Relaxed structures from a DFT study of P substituting for Si at the coincidence interface of Si-terminated CoSi2(111) with two sheets of graphene

They can include metastable forms and reference structures, such as a clean host or a free molecule. Learned potentials proposed many of the starting structures, and made any amorphous part.

A periodic cell (C84Co36PSi71), relaxed in r2SCAN+rVV10 with the first 69 atoms held:
192
Lattice="5.6295 9.7506 0 -11.259 0 0 0 0 20.6422" pbc="T T T"
C -9.938 0.454 15.361
C -2.432 0.453 15.366
C -4.844 0.918 15.366
C -1.091 0.918 15.361
C -7.257 1.382 15.364
C -3.504 1.382 15.369
C -9.669 1.847 15.358
C -5.916 1.847 15.364
C -8.33 2.31 15.364
C -0.823 2.311 15.358
C -3.235 2.775 15.366
C 0.517 2.775 15.361
C -5.648 3.239 15.358
C -1.894 3.239 15.364
C -8.061 3.704 15.366
C -4.308 3.704 15.361
C -6.72 4.168 15.361
C 0.786 4.169 15.366
C -1.627 4.632 15.364
C 2.126 4.632 15.369
C -4.04 5.097 15.358
C -0.287 5.098 15.364
C -6.452 5.561 15.358
C -2.7 5.56 15.364
C -5.112 6.025 15.361
C 2.394 6.025 15.366
C -0.019 6.489 15.358
C 3.735 6.489 15.364
C -2.432 6.954 15.366
C 1.321 6.954 15.361
C -4.844 7.419 15.366
C -1.091 7.419 15.361
C -3.504 7.883 15.369
C 4.002 7.883 15.364
C -5.916 8.348 15.364
C 1.59 8.347 15.358
C -0.823 8.812 15.358
C 2.929 8.811 15.364
C -3.236 9.276 15.366
C 0.517 9.275 15.361
C -1.895 9.74 15.364
C 5.611 9.74 15.358
Si -9.134 0.296 18.769
Si -5.378 0.299 18.769
Si -1.629 0.3 18.769
Si -3.504 3.547 18.769
Si 0.252 3.55 18.769
Si -7.258 3.551 18.769
Si -5.378 6.8 18.769
Si -1.629 6.801 18.769
Si 2.125 6.797 18.769
Co -9.133 2.464 19.424
Co -5.382 2.466 19.424
Co -1.626 2.467 19.424
Co -7.255 5.717 19.424
Co -3.503 5.714 19.424
Co 0.248 5.716 19.424
Co -5.382 8.966 19.424
Co -1.626 8.968 19.424
Co 2.126 8.964 19.424
Si -7.257 1.382 20.189
Si -3.504 1.382 20.186
Si 0.249 1.382 20.189
Si -5.38 4.632 20.189
Si -1.627 4.632 20.189
Si 2.126 4.632 20.186
Si -3.504 7.883 20.186
Si 0.249 7.883 20.189
Si 4.002 7.883 20.189
Si -9.134 2.465 1.068
Si -5.383 2.465 1.068
Si -1.629 2.464 1.065
Si -7.259 5.715 1.071
Si -3.507 5.715 1.068
Si 0.249 5.715 1.068
Si -5.383 8.964 1.068
Si -1.629 8.965 1.067
Si 2.124 8.963 1.068
Co -7.258 1.384 1.844
Co -3.505 1.382 1.841
Co 0.247 1.382 1.843
Co -1.629 4.631 1.843
Co -3.506 7.881 1.842
Co 0.249 7.881 1.844
Co -5.379 4.63 1.851
Co 2.121 4.63 1.85
Co 4.001 7.885 1.851
Si -9.132 0.297 2.577
Si -5.385 0.297 2.577
Si -1.629 0.299 2.581
Si -7.258 3.55 2.582
Si -3.505 3.547 2.581
Si 0.247 3.547 2.581
Si -5.382 6.798 2.581
Si -1.629 6.801 2.577
Si 2.125 6.798 2.582
Si -7.27 1.371 4.145
Si -3.544 1.356 4.125
Si 0.264 1.355 4.127
Si -1.64 4.654 4.126
Si -3.516 7.872 4.144
Si 0.236 7.872 4.145
Si -5.377 4.612 4.157
Si 2.097 4.612 4.156
Si 3.989 7.89 4.157
Co -9.141 0.284 4.881
Co -5.399 0.285 4.881
Co -1.641 0.337 4.892
Co -7.27 3.536 4.884
Co -3.474 3.513 4.891
Co 0.192 3.513 4.891
Co -5.392 6.79 4.883
Co -1.641 6.795 4.881
Co 2.111 6.789 4.884
P -1.642 2.454 5.601
Si -9.15 2.454 5.656
Si -5.39 2.454 5.657
Si -7.27 5.705 5.654
Si -3.514 5.703 5.656
Si 0.233 5.702 5.656
Si -5.394 8.959 5.657
Si -1.64 8.955 5.665
Si 2.113 8.959 5.657
Si -9.143 0.286 7.183
Si -5.396 0.287 7.183
Si -1.641 0.254 7.199
Si -7.269 3.538 7.185
Si -3.545 3.555 7.198
Si 0.265 3.555 7.198
Si -5.395 6.788 7.185
Si -1.64 6.79 7.183
Si 2.114 6.788 7.185
Co -1.641 2.454 7.809
Co -9.143 2.452 7.942
Co -5.397 2.453 7.944
Co -7.27 5.703 7.937
Co -3.519 5.707 7.942
Co 0.237 5.707 7.942
Co -5.392 8.951 7.943
Co -1.64 8.954 7.95
Co 2.11 8.951 7.943
Si -7.271 1.367 8.603
Si -3.506 1.377 8.559
Si 0.223 1.377 8.56
Si -5.399 4.623 8.6
Si -1.642 4.607 8.565
Si 2.116 4.622 8.598
Si -3.515 7.872 8.594
Si 0.233 7.871 8.596
Si 3.987 7.865 8.607
C -6.205 0.43 12.008
C -2.453 0.431 12.004
C -8.619 0.896 12.007
C -4.865 0.895 12.007
C -7.278 1.36 12.004
C 0.228 1.36 12.009
C -9.69 1.824 12.01
C -2.185 1.824 12.003
C -4.598 2.288 12.007
C -0.845 2.288 12.005
C -7.009 2.753 12.008
C -3.257 2.753 12.002
C -5.67 3.216 12.012
C 1.837 3.217 12.009
C -8.082 3.681 12.009
C -0.576 3.681 12.001
C -2.99 4.146 12.002
C 0.764 4.145 12.006
C -5.401 4.61 12.013
C -1.649 4.61 11.997
C -7.814 5.075 12.012
C -4.061 5.074 12.01
C -6.474 5.539 12.014
C 1.032 5.538 12.009
C -1.38 6.003 12.005
C 2.372 6.003 12.009
C -3.793 6.467 12.009
C -0.04 6.467 12.012
C -6.205 6.931 12.008
C -2.452 6.932 12.008
C -4.865 7.395 12.009
C 2.64 7.396 12.007
C 0.228 7.86 12.014
C 3.981 7.86 12.003
C -2.184 8.325 12.011
C 1.569 8.324 12.012
C -4.598 8.789 12.01
C -0.845 8.789 12.014
C -3.257 9.253 12.009
C 4.25 9.254 12.005
C 1.837 9.717 12.008
C 5.589 9.717 12.01

A slab (C84Co36PSi71), relaxed in r2SCAN+rVV10 with the first 69 atoms held:
192
Lattice="5.6295 9.7506 0 -11.259 0 0 0 0 30.24" pbc="T T F"
C -9.938 0.454 9.83
C -2.432 0.453 9.834
C -4.844 0.918 9.834
C -1.091 0.918 9.83
C -7.257 1.382 9.833
C -3.504 1.382 9.837
C -9.669 1.847 9.827
C -5.916 1.847 9.832
C -8.33 2.31 9.832
C -0.823 2.311 9.827
C -3.235 2.775 9.834
C 0.517 2.775 9.83
C -5.648 3.239 9.827
C -1.894 3.239 9.832
C -8.061 3.704 9.834
C -4.308 3.704 9.83
C -6.72 4.168 9.83
C 0.786 4.169 9.834
C -1.627 4.632 9.833
C 2.126 4.632 9.837
C -4.04 5.097 9.827
C -0.287 5.098 9.832
C -6.452 5.561 9.827
C -2.7 5.56 9.832
C -5.112 6.025 9.83
C 2.394 6.025 9.834
C -0.019 6.489 9.827
C 3.735 6.489 9.832
C -2.432 6.954 9.834
C 1.321 6.954 9.83
C -4.844 7.419 9.834
C -1.091 7.419 9.83
C -3.504 7.883 9.837
C 4.002 7.883 9.833
C -5.916 8.348 9.832
C 1.59 8.347 9.827
C -0.823 8.812 9.827
C 2.929 8.811 9.832
C -3.236 9.276 9.834
C 0.517 9.275 9.83
C -1.895 9.74 9.832
C 5.611 9.74 9.827
Si -9.134 0.296 13.237
Si -5.378 0.299 13.237
Si -1.629 0.3 13.237
Si -3.504 3.547 13.237
Si 0.252 3.55 13.237
Si -7.258 3.551 13.237
Si -5.378 6.8 13.237
Si -1.629 6.801 13.237
Si 2.125 6.797 13.237
Co -9.133 2.464 13.892
Co -5.382 2.466 13.892
Co -1.626 2.467 13.892
Co -7.255 5.717 13.892
Co -3.503 5.714 13.892
Co 0.248 5.716 13.892
Co -5.382 8.966 13.892
Co -1.626 8.968 13.892
Co 2.126 8.964 13.892
Si -7.257 1.382 14.658
Si -3.504 1.382 14.655
Si 0.249 1.382 14.657
Si -5.38 4.632 14.657
Si -1.627 4.632 14.658
Si 2.126 4.632 14.655
Si -3.504 7.883 14.655
Si 0.249 7.883 14.657
Si 4.002 7.883 14.658
C -6.309 0.394 6.457
C -2.556 0.394 6.458
C -8.722 0.858 6.457
C -4.969 0.858 6.457
C -7.382 1.323 6.457
C 0.125 1.323 6.457
C -9.794 1.787 6.458
C -2.288 1.787 6.457
C -4.701 2.251 6.457
C -0.948 2.251 6.458
C -7.113 2.716 6.457
C -3.36 2.716 6.457
C -5.773 3.18 6.457
C 1.733 3.18 6.457
C -8.186 3.644 6.457
C -0.68 3.644 6.458
C -3.092 4.109 6.457
C 0.661 4.108 6.458
C -5.505 4.573 6.457
C -1.752 4.573 6.457
C -7.918 5.037 6.457
C -4.165 5.037 6.457
C -6.577 5.502 6.457
C 0.929 5.502 6.458
C -1.484 5.966 6.457
C 2.269 5.966 6.458
C -3.896 6.43 6.457
C -0.143 6.43 6.458
C -6.309 6.895 6.457
C -2.556 6.894 6.457
C -4.969 7.359 6.457
C 2.537 7.359 6.457
C 0.125 7.823 6.457
C 3.878 7.823 6.457
C -2.288 8.287 6.457
C 1.465 8.287 6.458
C -4.701 8.752 6.457
C -0.948 8.752 6.458
C -3.36 9.216 6.458
C 4.146 9.216 6.457
C 1.733 9.68 6.457
C 5.486 9.68 6.457
Si -9.135 2.464 16.178
Si -5.382 2.464 16.179
Si -1.628 2.464 16.179
Si -7.258 5.714 16.178
Si -3.505 5.713 16.179
Si 0.248 5.714 16.178
Si -5.383 8.965 16.179
Si -1.629 8.965 16.179
Si 2.124 8.964 16.179
Co -3.505 7.881 16.947
Co -7.258 1.381 16.955
Co -3.505 1.381 16.954
Co 0.248 1.38 16.954
Co -5.381 4.631 16.955
Co -1.628 4.631 16.955
Co 2.125 4.631 16.951
Co 0.248 7.881 16.954
Co 4.002 7.881 16.955
Si -9.134 0.296 17.69
Si -5.381 0.298 17.69
Si -1.629 0.298 17.69
Si -7.258 3.548 17.69
Si -3.505 3.547 17.691
Si 0.249 3.548 17.69
Si -5.38 6.798 17.69
Si -1.63 6.799 17.69
Si 2.125 6.797 17.69
Si 2.113 4.62 19.249
Si -3.516 7.871 19.243
Si -7.271 1.371 19.256
Si -3.517 1.37 19.259
Si 0.237 1.371 19.256
Si -5.394 4.621 19.256
Si -1.639 4.621 19.256
Si 0.237 7.869 19.256
Si 3.99 7.869 19.257
Co -9.146 0.284 19.992
Co -5.397 0.285 19.991
Co -1.637 0.285 19.992
Co -7.271 3.538 19.991
Co -3.517 3.54 19.992
Co 0.238 3.538 19.991
Co -5.39 6.788 19.993
Co -1.642 6.789 19.993
Co 2.113 6.785 19.991
Si -9.146 2.456 20.763
Si -5.391 2.453 20.764
Si -1.641 2.453 20.764
Si -7.271 5.703 20.763
Si -3.515 5.702 20.769
Si 0.239 5.703 20.763
Si -5.394 8.955 20.768
Si -1.639 8.955 20.768
Si 2.113 8.955 20.763
Si -9.146 0.299 22.271
Si -5.413 0.274 22.296
Si -1.62 0.274 22.297
Si -7.27 3.537 22.293
Si 0.237 3.537 22.293
Si -3.516 3.559 22.297
Si -5.403 6.78 22.272
Si -1.628 6.78 22.271
Si 2.114 6.785 22.293
Co -5.39 2.45 23.043
Co -1.644 2.449 23.044
Co -7.263 5.706 23.05
Co 0.23 5.705 23.05
Co 2.112 8.956 23.043
Co -9.146 2.444 23.05
Co -3.516 5.754 23.062
Co -5.348 8.926 23.061
Co -1.686 8.927 23.061
Si -7.261 1.368 23.698
Si -3.518 1.368 23.688
Si 0.226 1.368 23.697
Si -5.388 4.611 23.698
Si -1.645 4.61 23.698
Si 2.112 4.618 23.704
P -3.519 7.868 23.71
Si 0.239 7.877 23.697
Si 3.985 7.877 23.697

A slab (C84Co36PSi71), relaxed in r2SCAN+rVV10 with the first 69 atoms held:
192
Lattice="5.6295 9.7506 0 -11.259 0 0 0 0 30.24" pbc="T T F"
C -9.938 0.454 9.83
C -2.432 0.453 9.834
C -4.844 0.918 9.834
C -1.091 0.918 9.83
C -7.257 1.382 9.833
C -3.504 1.382 9.837
C -9.669 1.847 9.827
C -5.916 1.847 9.832
C -8.33 2.31 9.832
C -0.823 2.311 9.827
C -3.235 2.775 9.834
C 0.517 2.775 9.83
C -5.648 3.239 9.827
C -1.894 3.239 9.832
C -8.061 3.704 9.834
C -4.308 3.704 9.83
C -6.72 4.168 9.83
C 0.786 4.169 9.834
C -1.627 4.632 9.833
C 2.126 4.632 9.837
C -4.04 5.097 9.827
C -0.287 5.098 9.832
C -6.452 5.561 9.827
C -2.7 5.56 9.832
C -5.112 6.025 9.83
C 2.394 6.025 9.834
C -0.019 6.489 9.827
C 3.735 6.489 9.832
C -2.432 6.954 9.834
C 1.321 6.954 9.83
C -4.844 7.419 9.834
C -1.091 7.419 9.83
C -3.504 7.883 9.837
C 4.002 7.883 9.833
C -5.916 8.348 9.832
C 1.59 8.347 9.827
C -0.823 8.812 9.827
C 2.929 8.811 9.832
C -3.236 9.276 9.834
C 0.517 9.275 9.83
C -1.895 9.74 9.832
C 5.611 9.74 9.827
Si -9.134 0.296 13.237
Si -5.378 0.299 13.237
Si -1.629 0.3 13.237
Si -3.504 3.547 13.237
Si 0.252 3.55 13.237
Si -7.258 3.551 13.237
Si -5.378 6.8 13.237
Si -1.629 6.801 13.237
Si 2.125 6.797 13.237
Co -9.133 2.464 13.892
Co -5.382 2.466 13.892
Co -1.626 2.467 13.892
Co -7.255 5.717 13.892
Co -3.503 5.714 13.892
Co 0.248 5.716 13.892
Co -5.382 8.966 13.892
Co -1.626 8.968 13.892
Co 2.126 8.964 13.892
Si -7.257 1.382 14.658
Si -3.504 1.382 14.655
Si 0.249 1.382 14.657
Si -5.38 4.632 14.657
Si -1.627 4.632 14.658
Si 2.126 4.632 14.655
Si -3.504 7.883 14.655
Si 0.249 7.883 14.657
Si 4.002 7.883 14.658
C -6.381 0.404 6.458
C -2.628 0.404 6.459
C -8.794 0.868 6.458
C -5.041 0.868 6.458
C -7.453 1.332 6.458
C 0.053 1.332 6.458
C -9.866 1.797 6.458
C -2.36 1.797 6.458
C -4.773 2.261 6.458
C -1.02 2.261 6.458
C -7.185 2.725 6.458
C -3.432 2.725 6.459
C -5.845 3.19 6.458
C 1.661 3.19 6.458
C -8.258 3.654 6.459
C -0.751 3.654 6.458
C -3.164 4.118 6.458
C 0.589 4.118 6.458
C -5.577 4.583 6.458
C -1.824 4.582 6.458
C -7.99 5.047 6.458
C -4.237 5.047 6.458
C -6.649 5.511 6.458
C 0.857 5.511 6.458
C -1.556 5.975 6.458
C 2.197 5.975 6.459
C -3.968 6.44 6.457
C -0.216 6.44 6.458
C -6.381 6.904 6.458
C -2.628 6.904 6.457
C -5.041 7.368 6.457
C 2.465 7.368 6.458
C 0.053 7.833 6.458
C 3.806 7.833 6.458
C -2.36 8.297 6.457
C 1.393 8.297 6.458
C -4.773 8.761 6.457
C -1.02 8.761 6.457
C -3.432 9.226 6.457
C 4.074 9.226 6.458
C 1.661 9.69 6.458
C 5.414 9.69 6.458
Si -9.135 2.463 16.177
Si -5.379 2.466 16.179
Si -1.631 2.466 16.18
Si -7.255 5.712 16.178
Si -3.505 5.71 16.179
Si 0.244 5.712 16.178
Si -5.382 8.964 16.177
Si -1.629 8.964 16.177
Si 2.124 8.967 16.178
Co -7.257 1.381 16.952
Co -3.505 1.384 16.958
Co 0.248 1.381 16.952
Co -5.378 4.629 16.96
Co -1.631 4.629 16.961
Co 2.125 4.631 16.951
Co -3.505 7.88 16.95
Co 0.248 7.881 16.953
Co 4.002 7.881 16.953
Si -9.134 0.297 17.684
Si -5.381 0.298 17.686
Si -1.628 0.298 17.686
Si -7.258 3.547 17.686
Si -3.506 3.547 17.723
Si 0.249 3.547 17.686
Si -5.38 6.798 17.686
Si -1.629 6.799 17.686
Si 2.125 6.798 17.682
Si -3.516 7.872 19.249
Si -7.272 1.368 19.251
Si -3.517 1.376 19.257
Si 0.239 1.368 19.251
Si -5.388 4.616 19.258
Si -1.645 4.617 19.259
Si 2.113 4.619 19.253
Si 0.237 7.87 19.254
Si 3.989 7.87 19.254
Co -9.146 0.286 19.984
Co -5.393 0.286 19.987
Co -1.64 0.286 19.987
Co -7.27 3.536 19.987
Co 0.237 3.536 19.987
Co -5.393 6.786 19.987
Co -1.64 6.787 19.987
Co 2.113 6.786 19.98
Co -3.516 3.536 20.053
Si -5.413 2.441 20.748
Si -1.619 2.441 20.748
Si -3.516 5.727 20.748
Si -9.146 2.451 20.761
Si -7.271 5.704 20.76
Si 0.239 5.704 20.761
Si -5.391 8.954 20.76
Si -1.641 8.954 20.76
Si 2.113 8.951 20.76
Si -9.146 0.285 22.286
Si -5.388 0.291 22.291
Si -1.644 0.29 22.291
Si -7.262 3.536 22.291
P -3.516 3.535 22.276
Si 0.23 3.536 22.291
Si -5.39 6.779 22.291
Si -1.643 6.779 22.291
Si 2.113 6.785 22.279
Co -9.147 2.451 23.039
Co -5.344 2.479 23.03
Co -1.689 2.479 23.029
Co -3.517 5.644 23.029
Co -7.275 5.704 23.045
Co 0.241 5.704 23.046
Co 2.113 8.944 23.045
Co -5.393 8.951 23.039
Co -1.64 8.951 23.039
Si -3.517 1.332 23.742
Si -7.246 1.382 23.683
Si 0.211 1.381 23.683
Si -5.424 4.635 23.742
Si -1.611 4.634 23.741
Si 2.112 4.617 23.7
Si -3.517 7.839 23.683
Si 0.235 7.868 23.699
Si 3.99 7.868 23.699

A slab (C84Co36PSi71), relaxed in r2SCAN+rVV10 with the first 69 atoms held:
192
Lattice="5.6295 9.7506 0 -11.259 0 0 0 0 30.24" pbc="T T F"
C -9.938 0.454 9.83
C -2.432 0.453 9.834
C -4.844 0.918 9.834
C -1.091 0.918 9.83
C -7.257 1.382 9.833
C -3.504 1.382 9.837
C -9.669 1.847 9.827
C -5.916 1.847 9.832
C -8.33 2.31 9.832
C -0.823 2.311 9.827
C -3.235 2.775 9.834
C 0.517 2.775 9.83
C -5.648 3.239 9.827
C -1.894 3.239 9.832
C -8.061 3.704 9.834
C -4.308 3.704 9.83
C -6.72 4.168 9.83
C 0.786 4.169 9.834
C -1.627 4.632 9.833
C 2.126 4.632 9.837
C -4.04 5.097 9.827
C -0.287 5.098 9.832
C -6.452 5.561 9.827
C -2.7 5.56 9.832
C -5.112 6.025 9.83
C 2.394 6.025 9.834
C -0.019 6.489 9.827
C 3.735 6.489 9.832
C -2.432 6.954 9.834
C 1.321 6.954 9.83
C -4.844 7.419 9.834
C -1.091 7.419 9.83
C -3.504 7.883 9.837
C 4.002 7.883 9.833
C -5.916 8.348 9.832
C 1.59 8.347 9.827
C -0.823 8.812 9.827
C 2.929 8.811 9.832
C -3.236 9.276 9.834
C 0.517 9.275 9.83
C -1.895 9.74 9.832
C 5.611 9.74 9.827
Si -9.134 0.296 13.237
Si -5.378 0.299 13.237
Si -1.629 0.3 13.237
Si -3.504 3.547 13.237
Si 0.252 3.55 13.237
Si -7.258 3.551 13.237
Si -5.378 6.8 13.237
Si -1.629 6.801 13.237
Si 2.125 6.797 13.237
Co -9.133 2.464 13.892
Co -5.382 2.466 13.892
Co -1.626 2.467 13.892
Co -7.255 5.717 13.892
Co -3.503 5.714 13.892
Co 0.248 5.716 13.892
Co -5.382 8.966 13.892
Co -1.626 8.968 13.892
Co 2.126 8.964 13.892
Si -7.257 1.382 14.658
Si -3.504 1.382 14.655
Si 0.249 1.382 14.657
Si -5.38 4.632 14.657
Si -1.627 4.632 14.658
Si 2.126 4.632 14.655
Si -3.504 7.883 14.655
Si 0.249 7.883 14.657
Si 4.002 7.883 14.658
C -6.278 0.416 6.459
C -2.525 0.416 6.459
C -8.691 0.88 6.459
C -4.938 0.88 6.459
C -7.35 1.344 6.459
C 0.156 1.344 6.459
C -9.763 1.808 6.459
C -2.257 1.808 6.459
C -4.67 2.273 6.459
C -0.916 2.273 6.459
C -7.082 2.737 6.459
C -3.329 2.737 6.459
C -5.742 3.201 6.459
C 1.764 3.201 6.459
C -8.155 3.666 6.459
C -0.648 3.666 6.459
C -3.061 4.13 6.459
C 0.692 4.13 6.459
C -5.474 4.594 6.459
C -1.721 4.594 6.459
C -7.886 5.059 6.459
C -4.133 5.059 6.459
C -6.546 5.523 6.459
C 0.96 5.523 6.459
C -1.453 5.987 6.459
C 2.3 5.987 6.459
C -3.865 6.452 6.459
C -0.112 6.452 6.459
C -6.278 6.916 6.459
C -2.525 6.916 6.459
C -4.938 7.38 6.459
C 2.568 7.38 6.459
C 0.156 7.845 6.459
C 3.909 7.844 6.459
C -2.257 8.309 6.459
C 1.496 8.309 6.459
C -4.67 8.773 6.459
C -0.917 8.773 6.459
C -3.329 9.237 6.459
C 4.177 9.237 6.459
C 1.764 9.702 6.459
C 5.517 9.702 6.459
Si -9.133 2.464 16.178
Si -5.382 2.465 16.178
Si -1.628 2.464 16.175
Si -7.258 5.714 16.181
Si -3.506 5.714 16.178
Si 0.249 5.715 16.178
Si -5.382 8.963 16.178
Si -1.628 8.965 16.177
Si 2.125 8.963 16.178
Co -7.257 1.383 16.954
Co -3.504 1.381 16.951
Co 0.248 1.381 16.952
Co -5.378 4.63 16.96
Co -1.628 4.631 16.952
Co 2.122 4.629 16.96
Co -3.506 7.881 16.951
Co 0.25 7.88 16.953
Co 4.002 7.884 16.961
Si -9.131 0.296 17.686
Si -5.384 0.296 17.686
Si -1.628 0.299 17.69
Si -7.257 3.549 17.691
Si -3.503 3.546 17.69
Si 0.248 3.547 17.69
Si -5.381 6.797 17.69
Si -1.628 6.801 17.686
Si 2.127 6.797 17.691
Si -3.543 1.354 19.234
Si 0.266 1.353 19.235
Si -1.639 4.653 19.235
Si -7.268 1.37 19.254
Si -5.376 4.611 19.265
Si 2.099 4.611 19.265
Si -3.515 7.87 19.253
Si 0.238 7.871 19.254
Si 3.991 7.889 19.265
Co -9.139 0.283 19.99
Co -5.397 0.284 19.989
Co -1.639 0.336 20
Co -7.268 3.535 19.992
Co -3.473 3.512 19.999
Co 0.194 3.511 19.999
Co -5.39 6.788 19.992
Co -1.639 6.794 19.99
Co 2.112 6.788 19.992
P -1.639 2.454 20.708
Si -9.148 2.452 20.764
Si -5.388 2.452 20.764
Si -7.268 5.704 20.763
Si -3.512 5.701 20.764
Si 0.235 5.701 20.764
Si -5.392 8.958 20.764
Si -1.638 8.954 20.774
Si 2.115 8.957 20.764
Si -9.141 0.283 22.29
Si -5.394 0.284 22.29
Si -1.639 0.251 22.305
Si -7.268 3.537 22.293
Si -3.544 3.553 22.305
Si 0.268 3.552 22.305
Si -5.393 6.785 22.293
Si -1.638 6.79 22.291
Si 2.116 6.785 22.293
Co -1.639 2.451 22.913
Co -9.141 2.451 23.049
Co -7.268 5.701 23.046
Co -3.517 5.705 23.05
Co 0.239 5.705 23.049
Co -5.396 2.451 23.05
Co -5.39 8.948 23.05
Co 2.112 8.948 23.05
Co -1.639 8.952 23.058
Si -7.269 1.365 23.711
Si -3.504 1.374 23.67
Si 0.225 1.375 23.67
Si -5.397 4.62 23.715
Si -1.64 4.604 23.67
Si 2.118 4.62 23.714
Si -3.514 7.869 23.711
Si 0.234 7.869 23.71
Si 3.99 7.863 23.715
